Relaxed structures: amorphous SiO2/HfO2 with an oxide layer of 50% Gd and 50% Mg

Each slab has the added oxide between SiO2 below and HfO2 above. Learned potentials melted, quenched and relaxed it. DFT then relaxed only its middle, for up to 12 steps.

A slab (Gd4Hf24Mg4O106Si24), relaxed in r2SCAN:
162
Lattice="10.5 0 0 0 10.5 0 0 0 30" pbc="T T F"
O 4.485 0.013 5.421
O 4.401 7.62 5.483
O 4.502 2.638 5.967
Si 3.951 9.093 6.02
O 2.312 8.982 6.061
O 3.802 5.15 6.163
Si 5.057 1.201 6.418
O 6.688 1.162 6.583
O 2.048 3.235 6.795
Si 3.596 3.694 6.811
Si 4.222 6.594 6.764
O 0.42 6.954 7.198
Si 1.615 8.083 7.27
O 10.227 4.294 7.42
O 8.996 0.065 7.47
O 5.656 6.439 7.506
O 4.698 9.013 7.483
O 8.428 6.353 7.696
O 2.917 7.122 7.679
Si 7.608 0.792 7.899
O 4.47 0.941 7.935
Si 0.862 3.185 7.895
Si 9.959 5.845 7.937
O 0.477 1.61 8.078
O 0.916 9.347 8.071
Si 10.395 0.1 8.332
O 4.059 3.789 8.359
Si 6.963 6.134 8.399
Si 5.059 10.08 8.631
O 6.933 4.547 8.689
O 8.03 2.126 8.77
O 6.671 10.283 8.798
O 1.39 3.783 9.322
O 10.216 5.833 9.517
Si 7.225 3.245 9.568
Si 4.357 3.178 9.811
O 5.834 2.526 9.918
O 6.789 6.844 9.872
O 10.032 10.365 9.928
O 4.283 9.986 10.024
O 3.453 1.98 10.374
Si 0.785 4.921 10.355
O 4.45 4.529 10.761
O 7.984 3.542 10.925
O 1.892 5.958 10.884
O 8.697 8.345 11.008
Mg 4.911 6.721 11.093
O 0.819 8.353 11.144
Si 3.818 0.578 11.17
Si 10.014 9.296 11.171
Si 7.589 7.23 11.357
O 3.478 7.947 11.476
O 10.414 4.303 11.559
Si 2.002 7.394 11.687
Si 8.865 4.355 12.035
O 8.275 5.876 11.971
O 2.618 0.332 12.215
O 6.305 7.69 12.171
O 5.027 0.673 12.272
O 2.671 3.765 12.449
Si 4.194 4.393 12.418
O 9.896 10.06 12.603
O 4.416 5.888 12.87
O 5.164 3.378 13.137
Gd 6.643 1.901 13.328
O 8.573 3.392 13.302
O 1.878 7.15 13.304
Gd 4.434 7.921 13.838
O 0.489 3.004 13.877
Si 1.969 3.503 13.871
Hf 3.606 0.745 13.986
Si 9.656 10.103 14.221
O 10.236 5.915 14.339
O 8.304 0.561 14.415
Si 1.248 6.291 14.561
O 2.185 4.896 14.71
O 5.401 0.819 14.827
O 2.873 2.474 14.774
O 3.055 9.619 14.832
Hf 9.477 2.398 14.908
O 9.74 8.714 14.991
O 0.148 0.623 15.075
O 6.176 8.31 15.184
O 7.377 2.799 15.394
Mg 9.076 6.891 15.524
O 7.444 5.572 15.827
O 4.19 6.944 15.767
O 1.632 7.133 15.894
Mg 3.281 3.807 16.226
Gd 6.675 10.213 16.268
Si 7.693 4.046 16.372
Gd 1.304 9.288 16.422
O 9.358 3.737 16.497
Hf 6.084 6.921 16.635
O 4.761 5.027 17.088
O 7.733 8.192 17.11
O 9.859 6.307 17.309
O 1.911 4.821 17.374
Hf 3.088 6.482 17.38
O 3.771 2.58 17.633
O 0.674 2.212 17.739
O 7.902 0.771 17.844
O 7.046 3.862 17.823
O 2.531 0.066 17.892
Hf 0.138 4.417 18.143
O 10.135 9.434 18.094
O 4.824 7.603 18.217
O 2.283 8.078 18.231
O 5.402 10.146 18.261
Hf 9.004 7.579 18.534
Hf 9.745 0.878 18.567
Hf 5.102 3.721 18.622
Hf 2.402 1.79 18.838
O 7.208 6.446 18.839
Hf 3.675 9.291 19.072
O 9.349 3.08 19.473
Mg 7.927 4.554 19.495
O 3.803 5.523 19.511
Hf 6.762 0.254 19.623
O 6.086 2.131 19.627
O 9.733 5.733 19.669
O 1.35 3.873 19.814
Hf 5.534 6.664 19.92
O 8.745 0.171 20.157
O 0.781 1.108 20.158
O 6.092 4.577 20.216
O 3.355 0.44 20.305
O 3.79 2.97 20.265
O 6.502 8.769 20.443
O 9.213 8.079 20.649
O 3.546 8.204 20.891
Hf 0.049 2.882 21.134
Hf 2.834 4.603 21.17
Hf 5.513 2.83 21.506
Hf 10.231 6.417 21.574
Hf 10.066 9.875 21.577
O 6.299 0.8 21.68
O 6.259 6.569 21.743
O 1.754 6.17 21.824
Hf 2.658 1.079 22.059
O 9.847 4.504 22.106
Hf 7.52 8.122 22.141
O 9.806 1.336 22.202
O 1.905 3.007 22.232
O 4.539 4.631 22.334
O 7.327 3.211 22.397
O 1.372 10.134 22.363
O 0.286 8.045 22.611
Hf 2.377 8.203 22.615
O 8.583 6.544 22.847
O 8.462 9.802 22.758
O 4.374 1.822 22.883
Hf 8.095 1.46 23.317
O 3.494 9.936 23.315
Hf 5.413 10.387 23.297
Hf 5.181 6.344 23.357
Hf 8.22 4.587 23.532
O 5.979 8.415 23.467
O 3.427 7.076 23.859
O 6.566 5.346 24.331
O 8.818 2.931 24.436
O 6.653 0.768 24.487

A slab (Gd4Hf24Mg4O106Si24), relaxed in r2SCAN:
162
Lattice="10.5 0 0 0 10.5 0 0 0 29" pbc="T T F"
O 0.985 2.749 5.389
O 1.237 5.369 5.516
O 4.037 5.784 5.587
O 2.299 7.861 5.741
O 2.121 0.061 5.763
O 10.129 0.573 5.764
O 9.185 4.072 5.971
Si 1.067 1.28 6.098
Si 0.334 4.105 6.086
O 6.572 4.59 6.075
Si 2.515 6.272 6.064
O 6.233 7.219 6.135
O 8.583 8.67 6.068
O 7.373 2.01 6.151
Si 5.492 5.781 6.401
Si 7.741 3.559 6.602
Si 1.964 9.177 6.638
O 6.373 9.893 6.608
Si 9.562 9.841 6.676
Si 7.108 8.425 6.767
Si 7.122 0.737 7.166
O 0.416 9.106 7.188
O 8.574 0.166 7.693
O 1.441 1.63 7.667
O 0.587 4.054 7.687
O 2.531 6.176 7.681
O 5.068 5.57 7.961
O 2.905 9.26 7.964
O 3.155 3.699 8.231
O 7.752 3.458 8.258
O 7.347 8.009 8.327
O 6.284 1.317 8.422
Si 1.657 3.068 8.403
Si 3.575 5.255 8.516
Si 6.924 2.522 9.304
Si 3.461 9.14 9.466
O 4.638 8.117 9.705
Si 7.657 7.445 9.802
O 1.392 2.755 9.964
O 3.129 5.672 10.036
O 9.153 6.837 9.991
O 5.862 3.513 10.055
O 6.653 6.13 10.127
O 3.655 0.015 10.341
O 2.188 8.377 10.256
O 7.949 1.926 10.418
O 10.435 4.688 10.632
Si 2.406 6.855 10.882
Si 6.436 4.742 10.974
O 7.346 8.47 10.967
Si 9.914 6.08 11.201
Si 0.807 3.481 11.301
O 7.951 4.311 11.407
O 0.843 6.881 11.372
Si 8.475 2.78 11.701
Gd 5.5 7.574 11.683
Mg 0.951 8.899 11.841
O 10.065 2.574 11.942
Si 3.656 0.063 11.989
O 5.458 5.135 12.192
O 1.895 3.965 12.333
O 3.217 6.893 12.271
O 4.173 1.524 12.519
O 2.204 10.152 12.612
O 9.33 6.22 12.709
O 4.637 9.427 12.679
O 7.64 2.408 13.011
Mg 3.452 4.863 12.985
O 0.335 8.579 13.653
O 5.452 7.179 13.935
O 8.364 8.845 14.029
Si 4.506 1.935 14.053
O 4.477 3.538 14.232
Gd 3.324 8.285 14.21
Hf 9.572 7.058 14.48
O 5.924 1.29 14.551
Si 7.405 2.004 14.556
Hf 9.88 10.008 14.811
O 8.574 0.983 14.936
O 3.083 5.994 14.876
O 3.391 1.26 15.034
Gd 5.898 5.143 14.95
Hf 6.677 8.376 15.009
O 7.704 6.651 15.274
O 7.317 3.342 15.496
O 0.454 5.875 15.462
O 0.754 0.906 15.583
O 4.75 8.568 15.919
Si 2.296 0.577 15.978
Si 1.977 5.667 16.013
O 10.136 8.542 16.083
O 2.481 9.492 16.15
O 7.333 9.319 16.582
O 2.227 4.175 16.705
O 5.176 4.783 17.081
O 2.156 6.776 17.3
O 2.432 1.464 17.43
Gd 0.355 2.699 17.352
Mg 7.266 3.066 17.516
O 8.881 1.879 17.655
O 5.522 2.117 17.701
Hf 3.93 3.372 17.705
Hf 3.812 8.321 17.686
O 9.069 6.881 17.798
O 5.745 7.402 17.886
Hf 0.333 8.009 17.919
Hf 7.619 8.328 18.197
O 9.529 9.366 18.603
O 10.471 4.343 18.667
O 1.853 9.13 18.657
O 4.222 10.002 18.654
O 7.335 4.631 18.754
Hf 5.592 5.796 19.08
Hf 8.92 0.676 19.209
Hf 5.639 0.834 19.231
O 3.842 4.533 19.236
O 7.147 9.977 19.233
Hf 2.313 0.431 19.267
Hf 9.072 5.547 19.268
O 0.46 1.406 19.424
Mg 2.245 5.874 19.373
O 3.872 7.125 19.561
O 3.807 1.811 19.712
O 0.387 6.905 19.665
O 7.337 1.91 19.767
O 7.351 6.976 19.79
O 2.106 0.59 21.334
O 5.615 0.593 21.332
O 9.116 0.593 21.327
O 2.104 5.842 21.336
O 5.613 5.847 21.332
O 9.11 5.846 21.338
O 2.108 3.114 21.534
O 5.611 3.118 21.524
O 9.11 3.12 21.525
O 2.119 8.367 21.531
O 5.618 8.37 21.522
O 9.121 8.368 21.53
Hf 0.357 2 21.817
Hf 3.861 2.002 21.819
Hf 7.363 2.002 21.813
Hf 0.367 7.25 21.824
Hf 3.867 7.253 21.817
Hf 7.367 7.253 21.818
Hf 2.109 4.585 22.919
Hf 5.612 4.587 22.913
Hf 9.11 4.586 22.919
Hf 2.119 9.835 22.919
Hf 5.62 9.835 22.914
Hf 9.12 9.838 22.915
O 0.362 0.624 23.288
O 3.864 0.626 23.287
O 7.372 0.626 23.282
O 0.355 3.433 23.346
O 3.863 3.437 23.344
O 7.359 3.436 23.342
O 0.361 5.875 23.296
O 3.86 5.877 23.285
O 7.358 5.878 23.291
O 3.874 8.685 23.346
O 7.367 8.686 23.343
O 0.372 8.683 23.351

A slab (Gd4Hf24Mg4O106Si24), relaxed in r2SCAN:
162
Lattice="10.5 0 0 0 10.5 0 0 0 28" pbc="T T F"
O 5.09 1.649 5.126
O 2.459 2.173 5.142
O 3.092 10.142 5.109
O 7.808 2.2 5.391
O 2.63 7.328 5.416
Si 3.602 1.123 5.612
O 10.441 2.784 5.706
O 6.095 4.151 5.653
Si 6.279 2.517 5.843
O 2.141 4.635 5.8
O 9.418 0.23 5.87
O 0.182 6.115 5.862
Si 1.507 3.139 6.039
Si 3.26 8.761 5.959
Si 9.194 1.832 6.168
Si 1.749 6.162 6.192
O 4.846 8.746 6.183
O 8.343 5.433 6.299
O 9.32 8.074 6.426
Si 6.777 5.261 6.643
O 6.265 6.781 6.599
O 7.219 9.412 6.721
Si 9.443 6.507 6.798
Si 8.832 9.543 6.822
Si 6.088 8.315 7.089
O 3.617 1.126 7.243
O 6.202 2.205 7.442
O 2.619 8.9 7.437
O 1.699 2.822 7.634
O 8.988 1.961 7.793
O 1.749 6.509 7.799
O 6.53 4.688 8.143
Si 3.077 2.262 8.27
O 9.324 9.931 8.321
O 4.138 3.494 8.37
O 9.465 6.393 8.429
Si 5.746 3.326 8.52
Si 2.61 7.685 8.511
O 5.972 8.357 8.722
O 3.969 6.852 8.825
Si 9.407 0.904 8.974
O 0.425 1.067 9.453
O 2.906 1.656 9.728
Si 5.023 7.629 9.812
O 1.889 8.303 9.821
O 6.197 2.855 9.99
Si 9.545 6.081 10.01
O 8.502 1.01 10.296
O 8.167 5.276 10.369
Si 1.541 1.41 10.541
O 0.274 5.176 10.596
O 5.76 6.491 10.676
O 9.471 7.535 10.749
O 4.189 8.689 10.787
Si 2.575 9.015 11.115
O 1.909 0.03 11.376
O 1.096 2.713 11.369
Si 6.994 5.706 11.38
Si 5.997 2.736 11.591
Si 8.297 0.572 11.852
Si 0.768 4.258 11.892
O 7.954 9.456 11.866
O 4.546 2.344 12.035
O 6.478 4.316 12.124
Si 8.719 8.019 12.115
O 7.031 1.586 12.276
O 2.229 4.775 12.428
O 7.646 6.796 12.414
O 2.074 8.379 12.497
O 9.564 0.825 12.834
O 10.135 4.269 13.056
Mg 3.216 3.147 13.202
O 9.801 8.133 13.299
Mg 0.586 9.655 13.26
Gd 3.07 6.627 13.415
Mg 9.456 2.59 13.912
O 5.143 6.725 13.889
O 1.625 2.3 14.011
O 4.681 3.327 14.475
Gd 6.231 4.809 14.603
Gd 5.656 1.299 14.715
O 4.528 9.737 14.674
O 7.704 3.038 14.882
Gd 9.991 6.368 14.894
O 1.5 10.262 14.903
O 1.761 6.572 15.037
O 7.53 6.724 15.148
Hf 5.953 8.21 15.051
O 7.127 9.915 15.07
Si 1.736 1.33 15.229
O 3.254 1.355 15.937
Hf 3.175 9.58 16.221
O 4.249 7.801 16.301
O 0.932 1.819 16.563
O 9.1 4.905 16.638
O 9.612 7.677 16.557
O 8.879 1.338 16.787
O 6.32 1.431 16.817
O 3.784 4.789 16.764
O 6.524 4.843 16.827
O 1.291 4.757 16.899
O 6.696 8.289 16.996
O 1.773 8.359 17.012
Hf 7.827 3.082 17.089
Hf 2.553 6.432 17.068
Hf 7.598 10.278 17.06
Hf 2.598 3.156 17.21
Hf 7.897 6.53 17.256
O 4.15 9.967 17.872
O 9.26 9.876 18.189
Hf 10.376 1.22 18.304
Hf 0.121 8.338 18.281
O 4.097 2.919 18.413
Hf 5.162 4.726 18.365
Hf 10.391 4.817 18.368
Hf 5.181 8.248 18.407
Mg 5.18 1.217 18.504
O 9.325 3.08 18.481
O 4.01 6.584 18.548
O 1.307 6.525 18.74
O 9.272 6.519 18.729
O 1.347 3.02 18.801
O 6.648 3.228 18.78
O 6.52 6.531 18.811
O 6.538 10.046 18.806
O 1.165 10.169 18.786
O 0.125 1.322 20.436
O 5.375 1.317 20.447
O 0.121 4.817 20.436
O 5.37 4.811 20.449
O 0.123 8.319 20.437
O 5.372 8.307 20.449
O 2.655 1.316 20.631
O 7.903 1.314 20.641
O 2.65 4.821 20.634
O 7.897 4.812 20.649
O 2.652 8.319 20.633
O 7.901 8.314 20.644
Hf 1.537 3.068 20.915
Hf 6.786 3.062 20.936
Hf 1.536 6.569 20.917
Hf 6.786 6.563 20.936
Hf 1.537 10.069 20.917
Hf 6.789 10.064 20.931
Hf 4.121 1.315 22.028
Hf 9.378 1.315 22.026
Hf 4.119 4.816 22.03
Hf 9.378 4.813 22.028
Hf 4.119 8.315 22.03
Hf 9.376 8.315 22.027
O 0.173 3.068 22.393
O 2.974 3.067 22.444
O 5.416 3.062 22.408
O 0.172 6.566 22.394
O 2.974 6.569 22.449
O 5.417 6.56 22.408
O 0.171 10.07 22.392
O 5.415 10.064 22.399
O 8.231 3.062 22.461
O 8.232 6.566 22.457
O 2.973 10.067 22.452
O 8.23 10.066 22.458

A slab (Gd4Hf24Mg4O106Si24), relaxed in r2SCAN:
162
Lattice="10.5 0 0 0 10.5 0 0 0 28" pbc="T T F"
O 4.387 8.602 5.01
O 2.157 7.042 5.15
O 7.006 9.18 5.175
O 1.742 9.541 5.228
O 4.971 0.527 5.42
O 9.665 8.575 5.437
Si 2.89 8.423 5.585
Si 5.517 9.542 5.727
O 10.315 5.756 5.83
O 5.868 2.868 5.864
O 2.182 4.626 5.889
O 7.888 6.806 5.934
O 10.125 0.453 5.958
O 8.047 4.34 6.034
Si 8.16 8.385 6.009
Si 0.329 9.527 6.047
Si 1.388 6 6.127
O 3.144 2.26 6.173
Si 4.702 1.822 6.331
O 0.4 2.81 6.348
Si 8.85 5.644 6.498
Si 1.938 3.24 6.652
Si 7.188 3.207 6.756
Si 9.874 1.693 6.929
O 8.286 2.009 6.912
O 3.113 8.473 7.202
O 5.635 9.435 7.34
O 8.072 8.752 7.603
O 0.643 9.047 7.585
O 1.496 6.551 7.659
O 4.987 1.571 7.924
O 8.966 5.626 8.122
Si 1.843 8.073 8.127
O 1.97 3.516 8.237
O 6.578 3.609 8.226
O 10.328 1.296 8.414
Si 6.776 9.222 8.467
Si 5.515 2.681 9.003
O 7.193 10.493 9.326
O 6.373 7.999 9.52
O 4.157 3.324 9.615
Si 2.529 3.064 9.662
Si 9.319 5.947 9.664
O 1.937 8.202 9.728
Si 0.364 1.06 9.934
O 2.009 1.502 9.937
O 9.966 7.434 9.891
O 0.118 10.005 10.191
O 6.353 2.164 10.272
O 10.13 4.777 10.284
Si 0.513 8.486 10.532
Si 6.413 0.585 10.621
O 7.895 6.03 10.568
Si 6.936 7.328 10.885
O 5.046 10.378 10.925
O 2.143 3.847 10.987
O 10.106 1.851 11.142
Mg 3.551 0.798 11.645
O 7.953 8.42 11.586
Mg 0.583 4.596 11.845
O 7.476 0.49 11.886
O 5.978 6.641 12.029
O 0.62 8.402 12.136
O 4.564 2.385 12.309
O 2.077 0.113 12.522
Gd 3.655 4.45 12.477
O 1.818 5.852 12.71
Si 7.863 9.589 12.691
Hf 9.116 1.925 12.849
Gd 7.61 5.045 12.986
O 9.605 3.989 13.087
O 7.215 2.768 13.166
Si 1.606 9.264 13.171
O 9.145 10.271 13.409
Si 5.623 2.379 13.548
O 2.815 8.193 13.458
O 6.836 9.031 13.785
Si 2.44 6.699 13.947
Mg 5.66 7.276 13.938
O 2.358 3.699 14.149
O 3.919 5.98 14.249
O 5.498 0.99 14.299
O 5.188 3.75 14.337
O 10.146 1.818 14.561
O 0.901 9.445 14.623
O 7.35 6.251 14.673
Gd 0.276 4.104 15.208
O 1.515 6.517 15.264
O 4.867 8.32 15.382
Hf 9.956 10.482 15.408
Hf 6.078 9.99 15.453
Hf 3.546 4.168 15.639
O 7.953 0.408 15.829
O 1.777 3.951 16.718
O 10.033 5.806 16.773
O 9.87 8.547 16.84
O 3.851 2.612 16.898
O 9.454 3.342 16.885
Gd 8.049 6.923 16.879
O 5.526 0.556 17.034
O 6.547 8.691 17.092
O 3.622 5.592 17.182
Hf 1.029 7.23 17.167
Hf 4.641 7.421 17.152
O 2.789 8.222 17.21
O 10.105 0.65 17.332
Hf 8.305 1.826 17.402
O 6.428 2.795 17.455
O 6.074 5.958 17.518
Si 4.973 1.975 17.894
Hf 2.644 4.274 18.534
Hf 9.985 4.519 18.507
O 1.244 5.807 18.649
Hf 6.625 4.447 18.708
O 8.287 5.589 18.686
Hf 9.661 9.602 18.655
Hf 6.232 9.888 18.721
O 7.972 0.438 18.791
Mg 2.863 9.358 18.816
O 4.697 8.432 19.012
O 0.958 8.629 19.004
O 4.739 0.882 19.136
O 8.267 3.13 19.124
O 1.059 3.206 19.145
O 4.654 3.431 19.07
O 8.13 8.417 19.108
O 2.879 9.633 20.749
O 9.88 9.639 20.749
O 2.872 4.388 20.754
O 6.374 4.385 20.753
O 9.871 4.387 20.753
O 6.373 9.637 20.752
O 2.875 1.86 20.94
O 6.37 1.859 20.945
O 9.872 1.862 20.947
O 6.377 7.107 20.942
O 9.869 7.111 20.948
O 2.873 7.108 20.95
Hf 1.123 2.977 21.233
Hf 4.622 2.979 21.235
Hf 8.121 2.977 21.235
Hf 1.122 8.225 21.232
Hf 4.625 8.225 21.234
Hf 8.122 8.227 21.232
Hf 2.875 0.389 22.331
Hf 6.372 0.391 22.335
Hf 9.874 0.39 22.333
Hf 2.87 5.639 22.34
Hf 6.373 5.641 22.337
Hf 9.868 5.639 22.338
O 1.12 4.343 22.709
O 4.619 4.347 22.71
O 8.12 4.347 22.708
O 1.127 9.594 22.704
O 4.626 9.596 22.706
O 8.127 9.6 22.701
O 1.127 1.535 22.756
O 4.62 1.54 22.763
O 8.12 1.54 22.762
O 1.116 6.786 22.762
O 4.625 6.788 22.761
O 8.118 6.791 22.768

A slab (Gd4Hf24Mg4O106Si24), relaxed in r2SCAN:
162
Lattice="10.5 0 0 0 10.5 0 0 0 28" pbc="T T F"
O 1.002 2.716 5.017
O 2.278 7.878 5.038
O 2.104 0.169 5.079
O 9.487 4.816 5.134
O 1.642 5.239 5.145
O 3.65 2.209 5.282
O 10.461 9.365 5.341
Si 2.14 1.703 5.631
Si 0.465 4.179 5.559
Si 1.547 9.244 5.62
O 4.192 6.049 5.724
Si 2.596 6.413 5.743
O 9.032 7.354 5.724
O 7.857 9.764 5.687
O 6.905 5.936 5.782
O 5.622 3.816 5.881
Si 8.516 5.862 5.995
O 6.033 1.217 6.053
Si 4.952 2.414 6.229
Si 9.152 8.893 6.153
Si 5.515 5.344 6.396
Si 6.982 0.121 6.756
O 0.287 3.91 7.149
O 1.738 9.137 7.224
O 2.01 1.713 7.267
O 2.138 6.531 7.298
O 8.753 5.523 7.559
O 6.092 9.52 7.585
O 8.085 0.843 7.739
O 4.447 2.524 7.78
O 9.304 9.105 7.788
O 5.449 5.414 8.032
O 3.814 0.083 8.147
Si 2.284 7.912 8.121
Si 9.769 4.477 8.249
Si 3.244 1.565 8.31
O 3.886 8.082 8.369
Si 4.805 9.402 8.556
Si 9.18 10.478 8.662
O 9.291 3.215 9.041
O 10.442 0.739 9.203
O 6.491 3.26 9.415
Si 5.671 4.67 9.42
O 1.475 7.765 9.539
O 9.676 5.651 9.682
O 2.965 1.992 9.828
O 8.678 9.571 10.041
O 4.217 4.412 10.072
O 5.241 9.531 10.14
O 6.759 5.633 10.189
Mg 9.868 7.71 10.448
O 1.53 3.934 10.59
O 7.873 1.447 10.72
Gd 10.473 2.407 10.692
Si 3.032 3.437 10.657
Si 8.334 5.488 10.675
Si 7.205 2.898 10.817
Si 2.049 7.773 11.118
O 8.365 3.969 11.33
O 2.986 9.074 11.282
Si 8.318 10.498 11.344
O 2.932 6.455 11.487
O 8.534 6.763 11.625
Si 4.576 9.269 11.636
O 0.681 7.896 11.937
O 6.094 2.918 11.972
O 9.716 0.43 12.061
O 3.491 3.038 12.174
O 5.088 7.721 12.162
O 7.207 9.834 12.229
Si 4.007 6.547 12.737
Si 4.871 3.468 12.916
O 4.718 10.238 12.899
O 4.793 5.124 12.968
O 0.013 2.562 13.136
Gd 7.259 7.788 13.228
Si 9.784 1.175 13.592
Mg 6.378 0.671 13.695
O 3.231 7.224 13.966
O 9.052 8.477 14.118
O 8.303 1.04 14.222
O 5.261 2.657 14.257
Gd 0.794 8.098 14.312
O 0.205 0.123 14.438
Mg 0.917 3.843 14.616
O 6.022 6.943 14.87
O 6.59 9.597 14.904
O 2.69 2.807 15.083
O 0.562 5.814 15.15
Gd 4.43 8.805 15.165
O 2.3 9.471 15.288
Hf 1.794 0.997 15.477
Hf 8.447 9.64 15.652
O 0.219 2.461 15.784
Hf 4.491 2.682 16.19
O 10.149 8.319 16.421
O 3.523 0.898 16.642
Hf 6.356 6.51 16.724
O 6.05 1.598 16.804
O 5.214 4.626 16.837
O 8.123 5.519 16.785
Hf 10.415 6.27 16.961
O 7.599 8.224 17.018
O 8.721 0.564 17.171
O 4.65 7.772 17.159
O 1.074 0.664 17.329
Hf 10.228 2.281 17.653
Mg 0.863 9.211 17.703
O 10.286 4.41 17.773
O 1.576 7.179 17.823
O 3.646 2.923 18.162
Hf 7.16 1.212 18.347
Hf 2.647 1.17 18.577
O 8.518 2.762 18.556
Hf 3.285 7.724 18.618
Hf 8.388 4.808 18.672
Hf 4.809 4.41 18.811
Hf 8.476 8.502 18.849
O 2.592 9.645 18.792
O 6.528 5.833 18.949
O 9.328 6.614 18.85
O 1.142 2.407 19.116
O 10.062 9.517 19.106
O 6.817 9.81 19.131
O 6.127 2.837 19.221
O 3.831 6.018 19.283
O 2.524 0.954 20.762
O 7.771 0.95 20.75
O 2.527 4.452 20.769
O 7.774 4.457 20.753
O 2.525 7.947 20.762
O 7.773 7.949 20.757
O 5.245 0.943 20.95
O 0 0.953 20.952
O 0.001 4.449 20.956
O 5.25 4.446 20.959
O 5.248 7.943 20.956
O -0.001 7.951 20.95
Hf 6.361 2.695 21.234
Hf 1.119 6.2 21.247
Hf 6.367 6.196 21.244
Hf 1.116 9.7 21.242
Hf 6.362 9.695 21.239
Hf 1.118 2.701 21.25
Hf 3.78 0.942 22.347
Hf 9.027 0.95 22.336
Hf 9.028 4.449 22.339
Hf 3.78 7.941 22.347
Hf 9.031 7.95 22.339
Hf 3.783 4.443 22.352
O 2.488 2.694 22.725
O 7.736 2.702 22.701
O 2.488 6.202 22.724
O 7.738 6.201 22.718
O 2.489 9.699 22.713
O 7.736 9.706 22.708
O 4.932 2.689 22.769
O 10.176 2.698 22.771
O 4.932 6.191 22.774
O 10.178 6.202 22.765
O 4.931 9.692 22.772
O 10.177 9.7 22.765

A slab (Gd4Hf24Mg4O106Si24), relaxed in r2SCAN:
162
Lattice="10.5 0 0 0 10.5 0 0 0 29" pbc="T T F"
O 3.56 4.599 5.349
O 1.228 3.155 5.552
O 6.222 5.467 5.604
O 5.62 2.829 5.676
O 1.014 5.761 5.702
O 0.452 0.403 5.947
Si 5.069 4.354 5.996
Si 2.032 4.522 6.001
O 8.871 6.285 6.017
O 6.392 0.08 6.06
O 6.923 8.059 6.125
O 0.21 8.219 6.207
Si 7.275 6.494 6.359
Si 0.953 1.858 6.513
Si 10.4 6.647 6.504
Si 6.131 1.59 6.628
Si 7.186 9.444 6.939
Si 10.399 9.663 6.88
O 8.786 9.761 7.05
O 2.431 1.623 7.123
O 7.603 1.926 7.187
O 10.278 2.245 7.567
O 4.848 4.446 7.603
O 2.263 4.556 7.613
O 5.017 1.381 7.781
O 8.531 4.134 7.943
O 7.056 6.276 7.95
Si 8.781 2.547 8.075
O 0.083 6.417 8.114
Si 3.51 1.493 8.315
O 0.661 9.747 8.325
O 6.623 9.384 8.475
Si 3.548 4.322 8.572
Si 7.683 5.137 8.881
O 3.064 0.186 9.124
O 3.448 2.837 9.219
O 8.758 2.011 9.588
Si 1.548 10.191 9.608
Si 10.34 6.182 9.687
O 3.552 5.334 9.795
O 8.795 5.864 9.848
Si 6.838 9.762 10.045
O 6.734 4.561 10.061
O 0.908 5.055 10.166
O 8.489 9.948 10.25
O 0.433 0.612 10.419
O 6.052 0.555 10.505
Si 9.304 0.826 10.58
O 2.047 9.04 10.64
O 0.093 7.382 10.791
Si 2.367 5.173 10.882
O 6.34 8.482 10.944
Si 1.489 7.831 11.529
Mg 6.671 1.83 11.717
Si 6.819 4.708 11.73
O 2.495 6.574 11.663
O 2.535 3.858 11.783
O 8.757 1.364 12.014
O 6.332 6.194 12.241
O 5.985 3.499 12.301
O 8.394 4.485 12.261
Si 6.281 7.818 12.415
O 1.112 1.83 12.918
Si 1.712 3.338 13.066
O 1.187 8.148 13.062
O 0.419 4.309 13.238
O 5.073 8.315 13.447
O 7.541 8.266 13.395
O 6.558 0.832 13.475
Si 9.314 4.37 13.595
Gd 9.621 7.701 13.767
O 10.087 10.363 13.95
Gd 4.586 0.099 13.956
O 2.351 10.332 14.031
Si 0.986 0.688 14.078
Hf 8.4 1.079 14.064
O 2.803 3.273 14.265
O 9.01 2.993 14.514
O 9.126 5.693 14.473
Mg 2.298 8.506 14.665
Gd 6.376 8.045 15.527
O 0.988 1.465 15.554
O 0.716 8.009 15.652
O 4.335 1.347 15.792
O 8.589 8.017 15.798
O 4.28 9.222 15.845
O 8.073 0.56 15.917
Hf 2.71 2.547 16.082
Mg 10.077 2.854 16.266
O 1.214 4 16.446
Si 9.954 8.112 16.624
Hf 4.62 0.039 17.377
O 6.426 9.321 17.355
O 9.852 9.477 17.521
O 3.463 3.607 17.65
O 6.248 6.636 17.611
O 9.977 6.805 17.665
O 2.725 1.095 17.813
O 9.771 1.579 17.839
O 9.569 4.241 17.822
Hf 8.008 0.236 17.885
O 6.218 1.279 17.933
O 6.308 4.103 17.943
Hf 1.004 5.254 17.949
O 2.84 6.293 17.893
Mg 0.903 0.284 18.155
Hf 4.598 5.161 18.344
Hf 7.926 5.263 18.333
O 4.391 9.001 18.877
O 1.469 9.086 19.001
Hf 6.261 8.066 19.158
O 1.167 3.824 19.312
Hf 2.872 2.478 19.418
Hf 9.798 2.758 19.447
Hf 2.798 7.75 19.405
O 7.875 9.232 19.352
Hf 6.256 2.624 19.455
Gd 9.901 8.215 19.487
O 8.071 1.385 19.785
O 4.54 3.878 19.839
O 8.018 3.894 19.761
O 4.653 6.591 19.838
O 7.941 6.625 19.767
O 4.541 1.347 19.891
O 1.018 1.376 19.895
O 1.087 6.541 19.859
O 2.794 2.478 21.521
O 6.297 2.481 21.518
O 9.788 2.484 21.522
O 2.81 7.727 21.514
O 6.303 7.731 21.514
O 9.796 7.732 21.521
O 2.802 5.2 21.714
O 6.302 5.202 21.716
O 9.802 5.206 21.724
O 2.799 10.452 21.71
O 6.303 10.455 21.709
O 9.801 10.454 21.712
Hf 1.05 1.068 22.003
Hf 4.551 1.069 21.999
Hf 8.05 1.073 22.001
Hf 1.055 6.315 22.004
Hf 4.554 6.318 22
Hf 8.051 6.321 22.006
Hf 2.8 3.732 23.106
Hf 6.299 3.732 23.106
Hf 9.798 3.733 23.111
Hf 2.804 8.98 23.099
Hf 6.303 8.983 23.098
Hf 9.802 8.985 23.104
O 1.044 2.436 23.477
O 4.549 2.438 23.473
O 8.043 2.44 23.479
O 1.054 4.878 23.536
O 4.548 4.881 23.532
O 8.049 4.883 23.536
O 1.059 7.686 23.471
O 4.558 7.689 23.472
O 8.048 7.691 23.478
O 1.052 10.127 23.529
O 4.551 10.131 23.524
O 8.054 10.133 23.526
